Relaxed structures: Fm-3m NdS(100) on I-4 Ni3P(110)

5 cells of NdS(100) on 3 of Ni3P(110), with [031] along [1-13]; the film is strained by +1.0% and −2.5% in the plane and +0.3% along its normal. The learned potential PET-MAD placed the film on the substrate, for up to three pairs of terminations. DFT then relaxed up to 6 Å on each side of the interface, with the rest of the substrate held and the rest of the film rigid, and the same atoms of each slab alone.

The interface (25 Nd, 72 Ni, 24 P and 25 S atoms), relaxed in r2SCAN+rVV10:
146
Lattice="6.4754 6.2539 0 -6.4754 6.2539 0 0 0 40.32" pbc="T T F"
Ni 0.021 2.955 7.502
Ni -5.281 5.364 7.458
Ni -0.964 5.364 7.458
Ni 3.353 5.364 7.458
Ni -2.138 9.209 7.502
Ni 2.179 9.209 7.502
P -3.13 4.735 7.63
P 1.187 4.735 7.63
P -0.972 10.989 7.63
Ni -3.214 6.916 7.739
Ni 1.103 6.916 7.739
Ni 5.42 6.916 7.739
P 1.118 1.2 8.053
P -1.04 7.455 8.053
P 3.276 7.455 8.053
Ni -2.061 3.033 8.533
Ni 2.256 3.033 8.533
Ni 0.097 9.287 8.533
Ni -2.15 5.585 9.526
Ni 2.167 5.586 9.526
Ni 0.008 11.839 9.526
Ni -4.333 4.324 9.586
Ni -0.016 4.324 9.586
Ni 4.301 4.324 9.586
Ni -0.011 1.933 9.889
Ni -2.169 8.187 9.889
Ni 2.148 8.187 9.889
Ni -4.331 6.961 10.017
Ni -0.014 6.961 10.017
Ni 4.303 6.961 10.017
Ni -2.116 3.341 10.918
Ni 2.201 3.341 10.918
Ni 0.042 9.594 10.918
P -3.323 5.221 11.25
P 0.994 5.221 11.25
P 5.311 5.221 11.25
P 1.157 1.642 11.78
Ni -5.475 5.622 11.827
Ni -1.158 5.622 11.827
Ni 3.159 5.622 11.827
P -1.001 7.896 11.78
P 3.316 7.896 11.78
Ni -0.021 3.453 12.146
Ni -2.18 9.707 12.146
Ni 2.137 9.707 12.146
Ni -0.979 1.045 12.205
Ni -3.137 7.299 12.205
Ni 1.18 7.299 12.205
Ni -2.159 2.832 13.53
Ni 2.141 2.848 13.534
Ni -3.144 5.229 13.524
Ni 1.17 5.231 13.531
Ni 0.002 9.093 13.539
Ni -0.984 11.479 13.515
P -0.999 4.642 13.931
P 3.31 4.648 13.936
Ni -5.477 6.932 13.879
Ni -1.149 6.934 13.864
Ni 3.151 6.934 13.884
P 1.156 10.899 13.943
P -3.317 7.35 14.441
P 1.02 7.33 14.483
P 5.347 7.325 14.468
Ni -2.101 9.222 14.812
Ni 2.217 9.208 14.809
Ni 0.054 2.968 14.85
Ni -4.337 5.599 15.689
Ni -0.012 5.609 15.685
Ni 4.307 5.607 15.661
Ni -2.203 4.36 15.784
Ni -0.033 10.617 15.834
Ni 2.136 4.364 15.857
Ni -4.341 8.248 16.14
Ni 4.266 8.196 16.108
Ni -0.032 8.252 16.137
Ni 0.071 0.748 16.25
Ni -2.147 6.967 16.157
Ni 2.195 6.994 16.279
Ni -2.082 9.637 17.208
Ni 2.165 9.587 17.209
Ni 0.21 3.32 17.293
P -1.062 5.131 17.591
P 3.211 5.21 17.607
P 1.032 11.397 17.625
P -3.178 7.886 17.935
P -1.005 1.591 17.963
Ni -3.238 5.686 17.986
Ni 5.361 5.671 17.955
P 1.11 7.862 18.005
Ni -2.159 3.395 18.128
Ni 1.055 5.652 18.054
Ni -1.017 7.206 18.262
Ni 3.255 7.266 18.55
Ni -5.321 7.182 18.562
Ni -0.037 9.636 18.598
Ni 2.288 3.448 18.666
Nd -4.118 4.152 20.265
Nd -0.263 2.98 20.438
Nd 4.879 5.407 20.603
Nd -2.827 7.877 20.745
Nd 0.962 6.66 20.764
S 2.325 4.127 20.868
S -5.461 6.674 20.927
S 3.56 7.893 20.89
S -0.253 9.236 20.892
S -1.591 5.377 21.058
S -0.282 2.9 23.655
S -4.16 4.161 23.67
Nd 2.307 4.15 23.739
S 4.906 5.416 23.678
S 1.017 6.657 23.72
S -2.856 7.913 23.716
Nd 3.594 7.904 23.746
Nd -0.27 9.17 23.746
Nd -1.565 5.41 23.8
Nd -5.443 6.67 23.751
Nd -0.274 2.908 26.623
Nd -4.16 4.159 26.623
S 2.316 4.159 26.623
S -1.57 5.41 26.623
Nd 4.906 5.41 26.623
S -5.455 6.66 26.623
Nd 1.021 6.66 26.623
Nd -2.865 7.911 26.623
S 3.611 7.911 26.623
S -0.274 9.162 26.623
S -0.276 2.915 29.567
S -4.161 4.166 29.567
Nd 2.316 4.165 29.586
Nd -1.569 5.416 29.586
S 4.905 5.417 29.567
Nd -5.454 6.667 29.586
S 1.02 6.667 29.567
S -2.866 7.918 29.567
Nd 3.611 7.918 29.586
Nd -0.274 9.168 29.586
Nd -0.275 2.916 32.408
Nd -4.16 4.167 32.408
Nd 4.906 5.418 32.408
Nd 1.021 6.669 32.408
Nd -2.865 7.919 32.408
S 2.316 4.167 32.673
S -1.569 5.418 32.673
S -5.455 6.669 32.673
S 3.611 7.92 32.673
S -0.274 9.17 32.673

The strained slab of Fm-3m NdS(100) alone (25 Nd and 25 S atoms), relaxed in r2SCAN+rVV10:
50
Lattice="6.4754 6.2539 0 -6.4754 6.2539 0 0 0 25.6" pbc="T T F"
S 2.328 4.167 6.913
S -1.557 5.417 6.913
S -5.442 6.668 6.913
S 3.623 7.919 6.913
S -0.262 9.17 6.913
Nd -0.262 2.916 7.232
Nd -4.147 4.167 7.232
Nd 4.918 5.417 7.232
Nd 1.033 6.668 7.232
Nd -2.852 7.919 7.232
Nd 2.329 4.165 9.884
Nd -1.557 5.416 9.884
Nd -5.442 6.667 9.884
Nd 3.624 7.918 9.884
Nd -0.262 9.169 9.884
S -0.262 2.914 9.981
S -4.147 4.165 9.981
S 4.919 5.416 9.981
S 1.033 6.667 9.981
S -2.852 7.918 9.981
Nd -0.261 2.911 12.801
Nd -4.146 4.162 12.801
S 2.329 4.162 12.801
S -1.556 5.413 12.801
Nd 4.919 5.413 12.801
S -5.441 6.664 12.801
Nd 1.034 6.664 12.801
Nd -2.851 7.915 12.801
S 3.624 7.915 12.801
S -0.261 9.165 12.801
S -0.262 2.918 15.745
S -4.147 4.169 15.745
S 4.918 5.42 15.745
S 1.033 6.671 15.745
S -2.852 7.922 15.745
Nd 2.329 4.169 15.764
Nd -1.556 5.42 15.764
Nd -5.441 6.67 15.764
Nd 3.625 7.921 15.764
Nd -0.261 9.172 15.764
Nd -0.261 2.92 18.586
Nd -4.146 4.17 18.586
Nd 4.919 5.421 18.586
Nd 1.034 6.672 18.586
Nd -2.851 7.923 18.586
S 2.329 4.171 18.852
S -1.556 5.421 18.852
S -5.441 6.672 18.852
S 3.624 7.923 18.852
S -0.261 9.174 18.852
